Relaxed surfaces of C3TeF6 (P21/c)

Miller indices refer to the conventional cell with roughly a = 7.5 Å, b = 7.2 Å, c = 11.5 Å, beta = 106.0°. A slab's termination, or an adsorbate's site, needn't be the most stable one. Unless it was free, the lattice is the bulk crystal's, which may come from another functional.

A (011) slab (24 C, 48 F and 8 Te atoms), relaxed in r2SCAN:
80
Lattice="7.5608 0 0 -3.3751 13.161 0 0 0 26.701" pbc="T T F"
F 6.385 0.281 7.105
F -0.832 7.434 7.8
F 4.434 5.482 8.168
F 2.277 11.09 8.153
C 6.101 0.75 8.335
F 4.782 0.996 8.373
F 6.731 1.922 8.464
F 1.146 7.788 8.589
F -0.356 9.346 8.681
C -0.162 8.015 8.797
F 4.036 3.71 9.334
C 3.974 5.053 9.344
Te -2.276 12.492 9.272
F 2.667 5.391 9.4
C 2.296 11.642 9.376
C 3.148 12.91 9.415
F 1.015 11.906 9.716
C -0.617 7.507 10.167
F 2.736 10.71 10.228
Te -0.654 5.326 10.288
F 1.513 2.399 10.416
Te 4.802 7.822 10.448
C 4.756 5.639 10.52
F 3.258 1.26 10.972
F 1.504 7.729 11.215
C 1.145 0.206 11.269
C 1.967 1.495 11.291
C 0.209 8.104 11.304
F 0.181 9.446 11.292
Te 6.561 0.598 11.429
C 4.267 5.096 11.864
F 4.516 3.778 11.976
F 2.943 5.264 12.022
F -2.382 11.195 12.229
F -0.448 12.154 12.286
C -1.771 12.38 12.345
F 1.951 2.069 12.504
F -0.224 7.71 12.507
F 4.868 5.699 12.896
F 2.851 9.55 13.123
F -2.04 12.846 13.578
F -0.683 3.535 13.805
F 4.41 1.525 14.194
F 2.235 7.166 14.197
C 2.582 10.016 14.356
F 1.259 10.241 14.415
F 3.193 11.2 14.472
F 1.243 3.97 14.679
F -0.33 5.457 14.725
C -0.081 4.138 14.837
Te 5.185 8.637 15.272
C 3.977 1.131 15.397
C 2.219 7.739 15.41
C 3.041 9.028 15.432
F 0.63 12.95 15.409
F 2.682 1.505 15.486
F 0.928 7.975 15.729
C -0.571 3.596 16.181
Te 6.945 1.412 16.253
F 2.673 6.835 16.285
Te 4.84 3.909 16.413
C 4.803 1.728 16.534
F -1.925 11.686 16.473
F -0.205 10.49 16.985
F 1.519 3.844 17.301
C -2.338 9.485 17.286
C -1.486 10.754 17.325
C 0.211 4.182 17.357
F 0.15 5.525 17.367
Te 3.086 9.904 17.429
C 4.348 1.22 17.904
F 1.166 13.05 18.02
F 3.04 1.447 18.112
F 5.016 7.313 18.237
F -0.596 8.238 18.328
C -1.916 8.485 18.366
F -0.248 3.752 18.533
F -1.467 11.306 18.548
F 5.017 1.8 18.901
F -2.199 8.954 19.596

A (100) slab (24 C, 48 F and 8 Te atoms), relaxed in r2SCAN:
80
Lattice="7.1885 0 0 0 11.5295 0 0 0 28.4651" pbc="T T F"
F 0.449 0.397 7.032
F 3.145 6.161 7.032
F 6.895 2.226 7.927
F 5.244 4.78 7.859
F 3.887 7.991 7.927
F 5.539 10.545 7.859
C 0.392 1.095 8.176
C 3.202 6.859 8.176
F 1.648 1.458 8.477
F 1.946 7.223 8.477
F 4.711 0.848 8.668
F 6.072 6.613 8.668
C 5.256 5.579 8.938
C 5.527 11.344 8.938
C 6.936 0.288 9.302
C 3.847 6.052 9.302
F 5.819 4.882 9.935
F 4.964 10.647 9.935
Te 2.584 4.385 9.951
Te 1.011 10.149 9.951
Te 6.959 1.389 11.186
Te 3.823 7.153 11.186
F 2.964 0.911 11.41
F 0.631 6.676 11.41
C 2.623 5.454 11.857
C 0.971 11.218 11.857
C 2.382 0.091 12.291
C 1.213 5.856 12.291
F 0.414 4.778 12.413
F 3.18 10.542 12.413
F 4.54 4.214 12.537
F 6.242 9.978 12.537
C 3.35 4.663 12.946
C 0.244 10.427 12.946
F 2.633 3.599 13.342
F 0.961 9.364 13.342
F 2.374 0.716 13.479
F 1.22 6.481 13.479
F 3.576 5.424 14.038
F 0.019 11.189 14.038
F 7.17 2.554 14.427
F 3.613 8.319 14.427
F 4.814 1.497 14.986
F 5.968 7.262 14.986
F 6.227 4.379 15.123
F 4.555 10.144 15.123
C 6.945 3.315 15.519
C 3.838 9.08 15.519
F 0.946 3.764 15.928
F 2.648 9.529 15.928
F 4.008 3.201 16.052
F 6.775 8.965 16.052
C 4.807 2.122 16.174
C 5.976 7.887 16.174
C 6.218 2.524 16.608
C 4.565 8.289 16.608
F 4.225 1.302 17.055
F 6.558 7.067 17.055
Te 0.229 0.825 17.279
Te 3.365 6.59 17.279
F 2.225 3.096 18.53
Te 6.178 3.594 18.514
F 1.369 8.861 18.53
Te 4.605 9.358 18.514
C 0.253 1.926 19.163
C 3.341 7.69 19.163
C 1.662 2.399 19.527
C 1.932 8.164 19.527
F 2.477 1.365 19.798
F 1.117 7.13 19.798
F 5.54 0.755 19.988
F 5.242 6.52 19.988
C 6.796 1.119 20.289
C 3.986 6.883 20.289
F 3.301 5.752 20.538
F 0.293 11.517 20.538
F 1.65 3.198 20.607
F 1.944 8.963 20.607
F 6.739 1.817 21.433
F 4.044 7.582 21.433

A (001) slab (12 C, 24 F and 4 Te atoms), relaxed in r2SCAN:
40
Lattice="7.1885 0 0 0 7.5608 0 0 0 25.634" pbc="T T F"
F 6.478 5.728 7.106
F 1.229 6.18 7.941
C 0.021 5.698 8.234
F 0.189 4.396 8.562
F 4.304 6.226 8.586
Te 6.542 1.066 9.002
F 2.579 0.932 9.399
C 6.533 6.474 9.365
C 5.112 5.975 9.632
F 5.082 4.648 9.848
F 2.111 2.887 10.182
C 2.064 1.57 10.452
F 4.568 6.563 10.703
C 0.64 1.102 10.762
Te 0.594 6.514 11.159
F 2.886 1.35 11.496
F 7.052 3.209 11.538
C 0.002 1.912 11.889
F 5.969 1.466 12.207
F 4.336 3.996 12.626
F 0.742 1.877 13.007
F 2.375 4.407 13.427
C 3.596 3.961 13.745
F 3.458 2.664 14.096
F 6.48 4.523 14.138
Te 4.188 6.92 14.475
C 4.234 4.772 14.872
F 0.974 6.871 14.931
C 5.658 4.303 15.182
F 5.705 2.986 15.452
F 1.488 1.225 15.786
C 1.518 7.459 16.002
F 6.173 4.942 16.235
C 2.939 6.96 16.269
Te 2.947 4.807 16.632
F 0.71 7.207 17.047
F 3.783 1.477 17.072
C 3.616 0.176 17.4
F 4.823 7.253 17.693
F 2.884 0.146 18.527

A (010) slab (24 C, 48 F and 8 Te atoms), relaxed in r2SCAN:
80
Lattice="7.5608 0 0 -3.3751 11.0244 0 0 0 30.7928" pbc="T T F"
F 2.948 9.494 7.203
F 6.795 0.56 7.457
F 1.425 10.878 7.883
C 2.73 10.571 7.983
F 1.478 1.998 8.794
F 2.297 8.066 9.359
C 3.137 10.292 9.433
Te -2.292 9.847 9.564
F 3.236 1.417 9.898
C 1.934 1.757 10.023
C 2.276 9.204 10.07
F 0.986 9.595 10.162
C 1.134 0.663 10.733
Te 6.547 1.065 10.675
F 1.891 2.914 10.705
F -0.392 6.969 10.67
F -0.798 4.869 10.954
F 2.676 8.902 11.311
F 1.153 5.66 11.433
C -0.164 5.919 11.485
F 2.934 0.226 12.233
C 1.61 0.443 12.17
F 4.372 3.413 12.359
F -2.367 10.419 12.742
F 0.145 8.459 12.838
F 1.347 1.517 12.938
C -0.632 6.214 12.911
Te 4.785 6.633 12.958
F 2.626 4.109 13.418
C 3.914 3.737 13.574
C 0.181 7.331 13.564
F 1.478 6.981 13.698
Te -0.683 4.431 14.174
C 4.735 4.85 14.223
F 3.922 2.618 14.315
F 2.83 9.612 14.326
F 6.574 0.695 14.621
F -0.265 7.632 14.788
C 2.58 10.653 15.141
F 1.259 10.892 15.085
C 4.267 5.141 15.652
F 2.946 5.38 15.708
F 1.422 2.12 16.005
F 4.886 6.207 16.172
F 4.517 4.1 16.467
F 2.234 8.131 16.478
Te -2.371 9.943 16.619
C 3.047 10.362 16.569
F 3.166 1.469 17.095
C 1.869 1.819 17.229
C 2.227 9.249 17.219
F 0.938 9.621 17.375
Te 6.473 1.121 17.834
C 1.055 0.701 17.882
F -0.34 7.03 17.854
F 1.832 2.947 17.955
F -0.68 4.906 18.051
F 2.684 8.926 18.434
F 1.247 5.738 18.56
C -0.078 5.955 18.623
C 1.524 0.407 19.308
F 2.84 0.148 19.359
F 4.364 3.39 19.482
F -2.486 10.381 19.839
F 1.295 1.457 20.123
C -0.553 6.175 20.059
Te 4.859 6.578 20.118
F 0.203 8.426 20.088
F 2.674 4.083 20.63
C 3.964 3.691 20.723
C 0.246 7.269 20.77
F 1.549 6.929 20.895
Te -0.605 4.335 21.228
F 3.984 2.553 21.434
C 4.824 4.78 21.36
F -0.209 7.51 21.999
C 4.417 5.059 22.81
F 3.112 5.365 22.91
F 5.107 6.073 23.336
F 4.635 3.982 23.59
